Relaxed structures from a DFT study of the reaction Sn (adatom) + Si (top layer) → Sn (top layer) + Si (adatom) (incorporation of an adatom) on clean Si(001)-2×1, strained by +1.5% in its plane

They can include metastable forms and reference structures, such as a clean host or a free molecule. Learned potentials proposed many of the starting structures, and made any amorphous part.

A slab (H32Si112Sn), relaxed in r2SCAN+rVV10 with the first 64 atoms held:
145
Lattice="15.6054 0 0 0 15.6054 0 0 0 25" pbc="T T F"
H 1.951 0.807 6
H 5.852 0.807 6
H 9.753 0.807 6
H 13.655 0.807 6
H 1.951 3.094 6
H 5.852 3.094 6
H 9.753 3.094 6
H 13.655 3.094 6
H 1.951 4.708 6
H 5.852 4.708 6
H 9.753 4.708 6
H 13.655 4.708 6
H 1.951 6.996 6
H 5.852 6.996 6
H 9.753 6.996 6
H 13.655 6.996 6
H 1.951 8.61 6
H 5.852 8.61 6
H 9.753 8.61 6
H 13.655 8.61 6
H 1.951 10.897 6
H 5.852 10.897 6
H 9.753 10.897 6
H 13.655 10.897 6
H 1.951 12.511 6
H 5.852 12.511 6
H 9.753 12.511 6
H 13.655 12.511 6
H 1.951 14.798 6
H 5.852 14.798 6
H 9.753 14.798 6
H 13.655 14.798 6
Si 1.951 1.951 6.955
Si 5.852 1.951 6.955
Si 9.753 1.951 6.955
Si 13.655 1.951 6.955
Si 1.951 5.852 6.955
Si 5.852 5.852 6.955
Si 9.753 5.852 6.955
Si 13.655 5.852 6.955
Si 1.951 9.753 6.955
Si 5.852 9.753 6.955
Si 9.753 9.753 6.955
Si 13.655 9.753 6.955
Si 1.951 13.655 6.955
Si 5.852 13.655 6.955
Si 9.753 13.655 6.955
Si 13.655 13.655 6.955
Si 0 1.951 8.3
Si 3.901 1.951 8.3
Si 7.803 1.951 8.3
Si 11.704 1.951 8.3
Si 0 5.852 8.3
Si 3.901 5.852 8.3
Si 7.803 5.852 8.3
Si 11.704 5.852 8.3
Si 0 9.753 8.3
Si 3.901 9.753 8.3
Si 7.803 9.753 8.3
Si 11.704 9.753 8.3
Si 0 13.655 8.3
Si 3.901 13.655 8.3
Si 7.803 13.655 8.3
Si 11.704 13.655 8.3
Si 3.956 -0.001 9.644
Si 7.789 0.001 9.644
Si 11.765 0.002 9.635
Si 3.915 3.901 9.643
Si 7.738 3.901 9.639
Si 11.72 3.901 9.647
Si 15.545 3.901 9.641
Si 3.956 7.804 9.644
Si 7.788 7.802 9.643
Si 11.764 7.8 9.635
Si 15.597 7.805 9.65
Si 3.92 11.704 9.638
Si 7.741 11.704 9.638
Si 11.722 11.704 9.64
Si 15.54 11.704 9.638
Si 15.597 15.603 9.65
Si 9.787 0.001 10.881
Si 1.92 3.901 10.884
Si 9.718 3.902 10.88
Si 1.986 7.819 10.909
Si 9.786 7.802 10.881
Si 1.922 11.703 10.87
Si 9.723 11.704 10.873
Si 1.986 15.588 10.91
Si 5.877 0.01 11.083
Si 13.679 0.008 11.077
Si 5.822 3.901 11.088
Si 13.63 3.901 11.093
Si 5.876 7.793 11.083
Si 13.678 7.794 11.076
Si 5.823 11.704 11.085
Si 13.625 11.704 11.088
Si 1.952 1.95 12.193
Si 9.751 1.952 12.19
Si 1.951 5.852 12.193
Si 9.751 5.852 12.189
Si 1.941 9.787 12.205
Si 9.759 9.758 12.183
Si 1.94 13.619 12.205
Si 9.759 13.649 12.183
Si 13.659 1.95 12.489
Si 5.851 1.954 12.486
Si 5.851 5.848 12.487
Si 13.659 5.854 12.49
Si 5.838 9.749 12.474
Si 13.647 9.737 12.465
Si 5.839 13.659 12.474
Si 13.648 13.671 12.467
Si 11.588 1.849 13.716
Si 3.787 1.852 13.716
Si 0.123 2.048 13.72
Si 7.916 2.058 13.717
Si 7.916 5.742 13.717
Si 0.123 5.756 13.72
Si 3.786 5.953 13.718
Si 11.587 5.953 13.714
Si 11.595 9.643 13.706
Si 3.761 9.706 13.714
Si 7.914 9.85 13.69
Si 0.092 9.856 13.698
Si 0.092 13.55 13.699
Si 7.913 13.558 13.692
Si 3.762 13.702 13.712
Si 11.595 13.765 13.707
Si 8.797 0.005 14.432
Si 2.903 3.903 14.448
Si 10.701 3.901 14.438
Si 0.999 7.819 14.431
Si 8.798 7.796 14.429
Si 10.728 11.705 14.41
Si 0.998 15.59 14.43
Si 2.745 11.703 14.905
Si 11.024 0.001 15.127
Si 0.677 3.902 15.125
Si 8.473 3.9 15.14
Si 3.224 7.825 15.086
Si 11.024 7.803 15.126
Si 8.483 11.703 15.099
Si 3.224 15.584 15.081
Si 0.408 11.703 15.196
Sn 5.156 11.71 15.455

A slab (H32Si112Sn), relaxed in r2SCAN+rVV10 with the first 64 atoms held:
145
Lattice="15.6054 0 0 0 15.6054 0 0 0 25" pbc="T T F"
H 1.951 0.807 6
H 5.852 0.807 6
H 9.753 0.807 6
H 13.655 0.807 6
H 1.951 3.094 6
H 5.852 3.094 6
H 9.753 3.094 6
H 13.655 3.094 6
H 1.951 4.708 6
H 5.852 4.708 6
H 9.753 4.708 6
H 13.655 4.708 6
H 1.951 6.996 6
H 5.852 6.996 6
H 9.753 6.996 6
H 13.655 6.996 6
H 1.951 8.61 6
H 5.852 8.61 6
H 9.753 8.61 6
H 13.655 8.61 6
H 1.951 10.897 6
H 5.852 10.897 6
H 9.753 10.897 6
H 13.655 10.897 6
H 1.951 12.511 6
H 5.852 12.511 6
H 9.753 12.511 6
H 13.655 12.511 6
H 1.951 14.798 6
H 5.852 14.798 6
H 9.753 14.798 6
H 13.655 14.798 6
Si 1.951 1.951 6.955
Si 5.852 1.951 6.955
Si 9.753 1.951 6.955
Si 13.655 1.951 6.955
Si 1.951 5.852 6.955
Si 5.852 5.852 6.955
Si 9.753 5.852 6.955
Si 13.655 5.852 6.955
Si 1.951 9.753 6.955
Si 5.852 9.753 6.955
Si 9.753 9.753 6.955
Si 13.655 9.753 6.955
Si 1.951 13.655 6.955
Si 5.852 13.655 6.955
Si 9.753 13.655 6.955
Si 13.655 13.655 6.955
Si 0 1.951 8.3
Si 3.901 1.951 8.3
Si 7.803 1.951 8.3
Si 11.704 1.951 8.3
Si 0 5.852 8.3
Si 3.901 5.852 8.3
Si 7.803 5.852 8.3
Si 11.704 5.852 8.3
Si 0 9.753 8.3
Si 3.901 9.753 8.3
Si 7.803 9.753 8.3
Si 11.704 9.753 8.3
Si 0 13.655 8.3
Si 3.901 13.655 8.3
Si 7.803 13.655 8.3
Si 11.704 13.655 8.3
Si 3.966 0 9.639
Si 7.789 0 9.643
Si 11.764 0 9.642
Si 15.589 0 9.646
Si 3.916 3.901 9.644
Si 7.748 3.903 9.644
Si 11.712 3.903 9.65
Si 15.545 3.899 9.635
Si 3.964 7.803 9.638
Si 7.785 7.803 9.638
Si 11.77 7.803 9.638
Si 15.587 7.803 9.64
Si 3.917 11.705 9.643
Si 7.748 11.703 9.644
Si 11.713 11.702 9.65
Si 15.545 11.707 9.635
Si 1.986 -0.001 10.879
Si 9.784 0 10.885
Si 1.917 3.9 10.882
Si 9.718 3.919 10.91
Si 1.981 7.802 10.872
Si 9.782 7.803 10.871
Si 1.918 11.704 10.881
Si 9.718 11.687 10.909
Si 5.882 0 11.088
Si 13.68 0 11.093
Si 5.828 3.892 11.083
Si 13.63 3.893 11.077
Si 5.881 7.803 11.085
Si 13.685 7.803 11.088
Si 5.828 11.714 11.083
Si 13.631 11.712 11.077
Si 1.953 1.949 12.19
Si 9.753 1.952 12.193
Si 1.945 5.858 12.183
Si 9.765 5.887 12.205
Si 1.945 9.747 12.183
Si 9.765 9.72 12.206
Si 1.953 13.655 12.189
Si 9.753 13.655 12.193
Si 5.853 1.948 12.486
Si 13.65 1.952 12.489
Si 5.866 5.848 12.474
Si 13.661 5.836 12.467
Si 5.867 9.758 12.474
Si 13.662 9.77 12.466
Si 5.853 13.658 12.487
Si 13.651 13.653 12.49
Si 3.788 1.844 13.717
Si 11.581 1.855 13.721
Si 7.917 2.05 13.717
Si 0.116 2.051 13.715
Si 0.108 5.743 13.707
Si 7.943 5.805 13.712
Si 3.792 5.949 13.692
Si 11.612 5.957 13.701
Si 11.613 9.649 13.701
Si 3.791 9.657 13.69
Si 7.943 9.801 13.713
Si 0.109 9.862 13.707
Si 0.117 13.554 13.714
Si 7.918 13.554 13.717
Si 11.581 13.75 13.72
Si 3.788 13.764 13.717
Si 1.002 0 14.439
Si 8.8 -0.001 14.448
Si 2.908 3.897 14.431
Si 10.708 3.918 14.433
Si 0.977 7.802 14.411
Si 2.906 11.711 14.428
Si 10.708 11.687 14.433
Si 8.958 7.803 14.903
Si 3.231 0.002 15.14
Si 11.026 -0.001 15.124
Si 0.68 3.901 15.125
Si 8.481 3.923 15.082
Si 3.224 7.804 15.101
Si 0.68 11.704 15.127
Si 8.481 11.682 15.085
Si 11.296 7.803 15.201
Sn 6.546 7.799 15.452

A slab (H32Si112Sn), relaxed in r2SCAN+rVV10 with the first 64 atoms held:
145
Lattice="15.6054 0 0 0 15.6054 0 0 0 25" pbc="T T F"
H 1.951 0.807 6
H 5.852 0.807 6
H 9.753 0.807 6
H 13.655 0.807 6
H 1.951 3.094 6
H 5.852 3.094 6
H 9.753 3.094 6
H 13.655 3.094 6
H 1.951 4.708 6
H 5.852 4.708 6
H 9.753 4.708 6
H 13.655 4.708 6
H 1.951 6.996 6
H 5.852 6.996 6
H 9.753 6.996 6
H 13.655 6.996 6
H 1.951 8.61 6
H 5.852 8.61 6
H 9.753 8.61 6
H 13.655 8.61 6
H 1.951 10.897 6
H 5.852 10.897 6
H 9.753 10.897 6
H 13.655 10.897 6
H 1.951 12.511 6
H 5.852 12.511 6
H 9.753 12.511 6
H 13.655 12.511 6
H 1.951 14.798 6
H 5.852 14.798 6
H 9.753 14.798 6
H 13.655 14.798 6
Si 1.951 1.951 6.955
Si 5.852 1.951 6.955
Si 9.753 1.951 6.955
Si 13.655 1.951 6.955
Si 1.951 5.852 6.955
Si 5.852 5.852 6.955
Si 9.753 5.852 6.955
Si 13.655 5.852 6.955
Si 1.951 9.753 6.955
Si 5.852 9.753 6.955
Si 9.753 9.753 6.955
Si 13.655 9.753 6.955
Si 1.951 13.655 6.955
Si 5.852 13.655 6.955
Si 9.753 13.655 6.955
Si 13.655 13.655 6.955
Si 0 1.951 8.3
Si 3.901 1.951 8.3
Si 7.803 1.951 8.3
Si 11.704 1.951 8.3
Si 0 5.852 8.3
Si 3.901 5.852 8.3
Si 7.803 5.852 8.3
Si 11.704 5.852 8.3
Si 0 9.753 8.3
Si 3.901 9.753 8.3
Si 7.803 9.753 8.3
Si 11.704 9.753 8.3
Si 0 13.655 8.3
Si 3.901 13.655 8.3
Si 7.803 13.655 8.3
Si 11.704 13.655 8.3
Si 7.734 -0.001 9.639
Si 11.719 0.001 9.64
Si 3.951 3.902 9.646
Si 11.757 3.903 9.644
Si 3.912 7.806 9.649
Si 7.756 7.792 9.622
Si 11.714 7.799 9.639
Si 15.547 7.803 9.638
Si 3.954 11.707 9.627
Si 7.812 11.711 9.631
Si 11.756 11.704 9.637
Si 15.588 11.709 9.638
Si 3.915 15.598 9.649
Si -0.001 3.904 9.654
Si 7.779 3.91 9.665
Si 15.559 15.596 9.654
Si 9.717 0.004 10.871
Si 1.99 3.925 10.923
Si 9.785 3.929 10.911
Si 1.911 7.793 10.903
Si 9.722 7.798 10.881
Si 1.976 11.691 10.88
Si 9.791 11.683 10.908
Si 1.935 15.581 10.922
Si 5.851 7.775 11.046
Si 5.892 11.741 11.023
Si 5.817 0.004 11.094
Si 13.627 0.002 11.083
Si 5.852 3.917 11.104
Si 13.682 3.893 11.075
Si 13.622 7.788 11.066
Si 13.673 11.709 11.066
Si 1.959 1.947 12.202
Si 9.748 1.952 12.189
Si 9.735 5.888 12.238
Si 9.725 9.719 12.22
Si 1.883 9.758 12.192
Si 1.978 13.602 12.237
Si 9.75 13.659 12.185
Si 1.973 5.875 12.258
Si 5.922 9.774 12.321
Si 13.613 9.753 12.429
Si 13.655 1.947 12.483
Si 5.848 1.956 12.492
Si 13.664 5.838 12.461
Si 5.812 5.867 12.515
Si 5.869 13.649 12.483
Si 13.63 13.654 12.469
Si 3.877 9.749 13.458
Si 7.913 1.832 13.718
Si 0.121 1.859 13.705
Si 11.588 2.046 13.712
Si 3.788 2.062 13.728
Si 11.625 5.765 13.713
Si 7.869 5.914 13.735
Si 0.095 5.964 13.718
Si 0.02 9.604 13.692
Si 7.857 9.708 13.71
Si 11.596 9.824 13.7
Si 11.579 13.551 13.718
Si 0.081 13.736 13.71
Si 7.921 13.789 13.718
Si 3.761 5.92 13.813
Si 3.838 13.526 13.778
Si 0.978 3.926 14.434
Si 8.785 3.885 14.401
Si 0.822 11.643 14.408
Si 8.778 11.731 14.384
Si 10.702 -0.001 14.451
Si 10.828 7.79 14.546
Si 2.923 15.593 14.466
Si 2.955 7.964 14.871
Si 3.133 11.524 14.914
Si 3.192 3.948 15.065
Si 11.014 3.907 15.101
Si 11.004 11.684 15.101
Si 0.69 15.593 15.076
Si 8.469 0.007 15.152
Si 0.57 7.814 15.158
Sn 8.325 7.825 15.575
Si 4.311 9.658 15.826

A slab (H32Si112Sn), relaxed in r2SCAN+rVV10 with the first 64 atoms held:
145
Lattice="15.6054 0 0 0 15.6054 0 0 0 25" pbc="T T F"
H 1.951 0.807 6
H 5.852 0.807 6
H 9.753 0.807 6
H 13.655 0.807 6
H 1.951 3.094 6
H 5.852 3.094 6
H 9.753 3.094 6
H 13.655 3.094 6
H 1.951 4.708 6
H 5.852 4.708 6
H 9.753 4.708 6
H 13.655 4.708 6
H 1.951 6.996 6
H 5.852 6.996 6
H 9.753 6.996 6
H 13.655 6.996 6
H 1.951 8.61 6
H 5.852 8.61 6
H 9.753 8.61 6
H 13.655 8.61 6
H 1.951 10.897 6
H 5.852 10.897 6
H 9.753 10.897 6
H 13.655 10.897 6
H 1.951 12.511 6
H 5.852 12.511 6
H 9.753 12.511 6
H 13.655 12.511 6
H 1.951 14.798 6
H 5.852 14.798 6
H 9.753 14.798 6
H 13.655 14.798 6
Si 1.951 1.951 6.955
Si 5.852 1.951 6.955
Si 9.753 1.951 6.955
Si 13.655 1.951 6.955
Si 1.951 5.852 6.955
Si 5.852 5.852 6.955
Si 9.753 5.852 6.955
Si 13.655 5.852 6.955
Si 1.951 9.753 6.955
Si 5.852 9.753 6.955
Si 9.753 9.753 6.955
Si 13.655 9.753 6.955
Si 1.951 13.655 6.955
Si 5.852 13.655 6.955
Si 9.753 13.655 6.955
Si 13.655 13.655 6.955
Si 0 1.951 8.3
Si 3.901 1.951 8.3
Si 7.803 1.951 8.3
Si 11.704 1.951 8.3
Si 0 5.852 8.3
Si 3.901 5.852 8.3
Si 7.803 5.852 8.3
Si 11.704 5.852 8.3
Si 0 9.753 8.3
Si 3.901 9.753 8.3
Si 7.803 9.753 8.3
Si 11.704 9.753 8.3
Si 0 13.655 8.3
Si 3.901 13.655 8.3
Si 7.803 13.655 8.3
Si 11.704 13.655 8.3
Si 3.914 -0.001 9.64
Si 15.54 0 9.64
Si 0.001 3.891 9.624
Si 3.953 3.894 9.625
Si 7.779 3.896 9.641
Si 11.755 3.901 9.638
Si 3.918 7.806 9.638
Si 7.745 7.804 9.645
Si 11.717 7.803 9.644
Si 15.562 7.813 9.618
Si 3.961 11.708 9.633
Si 7.751 0.009 9.655
Si 11.717 0.009 9.655
Si 7.806 11.698 9.665
Si 11.754 11.7 9.657
Si 15.581 11.701 9.653
Si 9.729 0.031 10.926
Si 1.984 3.9 10.878
Si 9.771 3.929 10.89
Si 1.921 7.806 10.874
Si 9.723 7.829 10.901
Si 1.983 11.703 10.877
Si 9.796 11.667 10.95
Si 1.916 15.601 10.878
Si 13.701 3.874 11.038
Si 13.657 7.833 11.038
Si 5.857 3.885 11.063
Si 5.818 7.812 11.08
Si 5.872 11.707 11.076
Si 13.67 11.687 11.107
Si 5.819 15.597 11.086
Si 13.627 15.599 11.095
Si 1.949 1.947 12.18
Si 1.936 5.854 12.179
Si 9.673 5.878 12.185
Si 1.951 9.753 12.186
Si 1.95 13.652 12.187
Si 9.761 13.662 12.211
Si 9.77 2.018 12.252
Si 13.733 5.852 12.337
Si 9.78 9.713 12.302
Si 5.787 5.832 12.428
Si 5.824 1.942 12.478
Si 13.68 1.954 12.483
Si 13.642 9.731 12.515
Si 5.844 9.771 12.474
Si 13.658 13.648 12.494
Si 5.85 13.651 12.487
Si 11.666 5.849 13.44
Si 0.129 1.84 13.714
Si 7.868 1.809 13.748
Si 3.768 2.052 13.718
Si 3.761 5.748 13.699
Si 7.813 5.897 13.659
Si 0.097 5.954 13.699
Si 0.118 9.638 13.709
Si 7.872 9.679 13.738
Si 3.784 9.856 13.709
Si 3.783 13.547 13.717
Si 11.6 13.541 13.738
Si 0.121 13.749 13.717
Si 7.918 13.75 13.717
Si 11.648 2.057 13.772
Si 11.607 9.672 13.823
Si 0.983 3.905 14.428
Si 8.654 3.885 14.367
Si 2.894 7.804 14.432
Si 0.999 11.691 14.439
Si 8.785 11.697 14.407
Si 2.897 15.598 14.441
Si 10.724 15.602 14.48
Si 10.966 4.058 14.911
Si 10.933 7.62 14.93
Si 3.211 3.908 15.126
Si 0.661 7.791 15.126
Si 3.227 11.698 15.132
Si 10.998 11.65 15.063
Si 0.67 15.598 15.138
Si 8.486 15.586 15.122
Sn 8.313 7.74 15.541
Si 12.276 5.853 15.788

A slab (H32Si112Sn), relaxed in r2SCAN+rVV10 with the first 64 atoms held:
145
Lattice="15.6054 0 0 0 15.6054 0 0 0 25" pbc="T T F"
H 1.951 0.807 6
H 5.852 0.807 6
H 9.753 0.807 6
H 13.655 0.807 6
H 1.951 3.094 6
H 5.852 3.094 6
H 9.753 3.094 6
H 13.655 3.094 6
H 1.951 4.708 6
H 5.852 4.708 6
H 9.753 4.708 6
H 13.655 4.708 6
H 1.951 6.996 6
H 5.852 6.996 6
H 9.753 6.996 6
H 13.655 6.996 6
H 1.951 8.61 6
H 5.852 8.61 6
H 9.753 8.61 6
H 13.655 8.61 6
H 1.951 10.897 6
H 5.852 10.897 6
H 9.753 10.897 6
H 13.655 10.897 6
H 1.951 12.511 6
H 5.852 12.511 6
H 9.753 12.511 6
H 13.655 12.511 6
H 1.951 14.798 6
H 5.852 14.798 6
H 9.753 14.798 6
H 13.655 14.798 6
Si 1.951 1.951 6.955
Si 5.852 1.951 6.955
Si 9.753 1.951 6.955
Si 13.655 1.951 6.955
Si 1.951 5.852 6.955
Si 5.852 5.852 6.955
Si 9.753 5.852 6.955
Si 13.655 5.852 6.955
Si 1.951 9.753 6.955
Si 5.852 9.753 6.955
Si 9.753 9.753 6.955
Si 13.655 9.753 6.955
Si 1.951 13.655 6.955
Si 5.852 13.655 6.955
Si 9.753 13.655 6.955
Si 13.655 13.655 6.955
Si 0 1.951 8.3
Si 3.901 1.951 8.3
Si 7.803 1.951 8.3
Si 11.704 1.951 8.3
Si 0 5.852 8.3
Si 3.901 5.852 8.3
Si 7.803 5.852 8.3
Si 11.704 5.852 8.3
Si 0 9.753 8.3
Si 3.901 9.753 8.3
Si 7.803 9.753 8.3
Si 11.704 9.753 8.3
Si 0 13.655 8.3
Si 3.901 13.655 8.3
Si 7.803 13.655 8.3
Si 11.704 13.655 8.3
Si 3.951 0.002 9.627
Si 3.92 3.899 9.644
Si 15.537 3.903 9.644
Si 3.955 7.799 9.629
Si 7.776 7.801 9.644
Si 11.743 7.806 9.647
Si 15.6 7.793 9.626
Si 3.914 11.709 9.632
Si 7.754 11.706 9.644
Si 11.725 11.704 9.636
Si 15.568 11.716 9.614
Si 15.578 15.603 9.649
Si 7.77 3.91 9.668
Si 11.71 3.905 9.66
Si 7.795 15.597 9.654
Si 11.755 15.595 9.652
Si 1.978 0.003 10.875
Si 1.917 3.902 10.876
Si 1.981 7.8 10.876
Si 9.756 7.781 10.909
Si 1.924 11.706 10.875
Si 9.738 11.673 10.897
Si 9.783 15.574 10.93
Si 9.745 3.939 10.962
Si 13.694 7.777 11.042
Si 13.663 11.738 11.031
Si 5.863 0.01 11.063
Si 5.83 3.906 11.088
Si 13.62 3.911 11.101
Si 5.856 7.788 11.072
Si 5.819 11.707 11.062
Si 13.671 15.601 11.105
Si 9.782 1.945 12.223
Si 1.952 1.952 12.182
Si 1.947 5.851 12.186
Si 9.676 9.728 12.21
Si 1.937 9.754 12.178
Si 9.822 13.588 12.247
Si 1.951 13.657 12.179
Si 9.737 5.894 12.31
Si 13.735 9.765 12.331
Si 5.789 9.758 12.429
Si 5.8 13.667 12.443
Si 5.838 1.944 12.474
Si 13.659 1.952 12.494
Si 5.852 5.846 12.489
Si 13.647 5.87 12.503
Si 13.664 13.642 12.501
Si 11.679 9.773 13.451
Si 3.78 1.851 13.714
Si 11.607 1.856 13.74
Si 7.904 1.997 13.704
Si 0.123 2.053 13.714
Si 0.114 5.748 13.71
Si 3.782 5.961 13.706
Si 3.762 9.649 13.697
Si 7.798 9.662 13.685
Si 0.097 9.856 13.696
Si 0.128 13.55 13.71
Si 7.848 13.676 13.685
Si 3.768 13.767 13.717
Si 7.876 5.889 13.758
Si 11.62 6.04 13.82
Si 11.626 13.639 13.798
Si 8.725 11.65 14.348
Si 1.007 0.001 14.438
Si 8.891 0.014 14.436
Si 2.905 3.909 14.439
Si 0.982 7.805 14.428
Si 2.89 11.703 14.425
Si 10.76 3.938 14.469
Si 8.529 3.919 14.881
Si 11.033 11.582 14.908
Si 10.874 8.033 14.973
Si 3.234 0.008 15.141
Si 0.675 3.902 15.128
Si 3.213 7.808 15.121
Si 0.662 11.695 15.12
Si 11.093 15.572 15.116
Sn 8.244 7.824 15.553
Si 12.285 9.749 15.787

A slab (H32Si112Sn), relaxed in r2SCAN+rVV10 with the first 64 atoms held:
145
Lattice="15.6054 0 0 0 15.6054 0 0 0 25" pbc="T T F"
H 1.951 0.807 6
H 5.852 0.807 6
H 9.753 0.807 6
H 13.655 0.807 6
H 1.951 3.094 6
H 5.852 3.094 6
H 9.753 3.094 6
H 13.655 3.094 6
H 1.951 4.708 6
H 5.852 4.708 6
H 9.753 4.708 6
H 13.655 4.708 6
H 1.951 6.996 6
H 5.852 6.996 6
H 9.753 6.996 6
H 13.655 6.996 6
H 1.951 8.61 6
H 5.852 8.61 6
H 9.753 8.61 6
H 13.655 8.61 6
H 1.951 10.897 6
H 5.852 10.897 6
H 9.753 10.897 6
H 13.655 10.897 6
H 1.951 12.511 6
H 5.852 12.511 6
H 9.753 12.511 6
H 13.655 12.511 6
H 1.951 14.798 6
H 5.852 14.798 6
H 9.753 14.798 6
H 13.655 14.798 6
Si 1.951 1.951 6.955
Si 5.852 1.951 6.955
Si 9.753 1.951 6.955
Si 13.655 1.951 6.955
Si 1.951 5.852 6.955
Si 5.852 5.852 6.955
Si 9.753 5.852 6.955
Si 13.655 5.852 6.955
Si 1.951 9.753 6.955
Si 5.852 9.753 6.955
Si 9.753 9.753 6.955
Si 13.655 9.753 6.955
Si 1.951 13.655 6.955
Si 5.852 13.655 6.955
Si 9.753 13.655 6.955
Si 13.655 13.655 6.955
Si 0 1.951 8.3
Si 3.901 1.951 8.3
Si 7.803 1.951 8.3
Si 11.704 1.951 8.3
Si 0 5.852 8.3
Si 3.901 5.852 8.3
Si 7.803 5.852 8.3
Si 11.704 5.852 8.3
Si 0 9.753 8.3
Si 3.901 9.753 8.3
Si 7.803 9.753 8.3
Si 11.704 9.753 8.3
Si 0 13.655 8.3
Si 3.901 13.655 8.3
Si 7.803 13.655 8.3
Si 11.704 13.655 8.3
Si 7.738 0.001 9.635
Si 3.943 3.906 9.649
Si 7.793 3.904 9.649
Si 11.763 3.906 9.648
Si 15.59 3.906 9.646
Si 3.925 7.8 9.642
Si 7.746 7.801 9.633
Si 11.702 7.792 9.625
Si 15.554 7.804 9.629
Si -0.001 11.702 9.646
Si 3.961 11.707 9.637
Si 7.799 11.704 9.645
Si 11.747 11.713 9.624
Si 3.902 15.6 9.657
Si 11.732 15.601 9.655
Si 15.552 15.602 9.65
Si 1.963 3.919 10.918
Si 9.788 3.921 10.908
Si 1.928 7.815 10.88
Si 9.721 7.802 10.884
Si 1.996 11.71 10.908
Si 9.792 11.685 10.906
Si 1.91 15.575 10.925
Si 9.72 15.603 10.872
Si 13.614 7.776 11.027
Si 13.663 11.742 11.032
Si 5.823 0.002 11.081
Si 5.871 3.89 11.072
Si 13.688 3.893 11.089
Si 5.84 7.804 11.078
Si 5.885 11.727 11.063
Si 13.647 15.584 11.113
Si 1.94 1.95 12.202
Si 9.75 1.947 12.189
Si 1.924 5.899 12.228
Si 9.738 5.883 12.226
Si 2.022 9.741 12.2
Si 9.759 9.723 12.224
Si 9.757 13.655 12.195
Si 13.591 9.76 12.315
Si 1.93 13.628 12.264
Si 5.901 9.778 12.434
Si 5.849 1.949 12.483
Si 13.658 1.943 12.492
Si 5.867 5.835 12.454
Si 13.652 5.858 12.467
Si 13.689 13.625 12.526
Si 5.858 13.666 12.48
Si 0.026 9.773 13.46
Si 0.113 1.838 13.729
Si 7.912 1.823 13.718
Si 3.778 2.043 13.705
Si 11.589 2.044 13.712
Si 3.817 5.771 13.695
Si 11.614 5.769 13.709
Si 7.886 5.902 13.733
Si 7.906 9.717 13.717
Si 11.648 9.844 13.7
Si 3.89 9.912 13.7
Si 3.81 13.547 13.725
Si 11.602 13.549 13.715
Si 7.916 13.783 13.72
Si 0.069 5.981 13.771
Si 0.141 13.583 13.82
Si 8.793 3.869 14.399
Si 3.095 7.869 14.406
Si 8.814 11.743 14.398
Si 2.922 15.583 14.438
Si 0.978 3.913 14.462
Si 10.865 7.817 14.535
Si 10.714 15.596 14.451
Si 0.778 7.986 14.903
Si 0.945 11.544 14.881
Si 8.48 0 15.147
Si 3.211 3.919 15.072
Si 11.021 3.906 15.106
Si 11.045 11.692 15.11
Si 0.707 15.559 15.069
Si 3.329 11.698 15.161
Sn 8.374 7.818 15.568
Si 15.2 9.837 15.829
